Relaxed surfaces of LaRuSi (P4/nmm)

Miller indices refer to the conventional cell with roughly a = 4.2 Å, c = 7.1 Å. A slab's termination, or an adsorbate's site, needn't be the most stable one. Unless it was free, the lattice is the bulk crystal's, which may come from another functional.

A (001) slab with H added as an adsorbate (HLa4Ru4Si4), relaxed in RPBE with the first 8 atoms held:
13
Lattice="4.2801 4.2801 0 -4.2801 4.2801 0 0 0 20.1949" pbc="T T F"
La 1.07 1.07 6.613
La 1.07 5.35 6.613
Si -1.07 3.21 7.646
Si 3.21 3.21 7.646
Ru -1.07 1.07 8.847
Ru -3.21 3.21 8.847
Ru 1.07 3.21 8.847
Ru -1.07 5.35 8.847
Si 1.071 1.071 9.95
Si 1.071 5.351 10.077
La -1.067 3.211 11.093
La 3.212 3.212 11.093
H 1.069 1.069 11.633

A (001) slab with H added as an adsorbate (HLa4Ru4Si4), relaxed in RPBE with the first 8 atoms held:
13
Lattice="4.2801 4.2801 0 -4.2801 4.2801 0 0 0 20.1949" pbc="T T F"
La 1.07 1.07 6.613
La 1.07 5.35 6.613
Si -1.07 3.21 7.646
Si 3.21 3.21 7.646
Ru -1.07 1.07 8.847
Ru -3.21 3.21 8.847
Ru 1.07 3.21 8.847
Ru -1.07 5.35 8.847
Si -3.177 5.35 10.007
Si 1.037 5.35 10.006
La -1.069 3.044 11.196
La 3.211 3.377 11.197
H 3.208 5.348 12.527
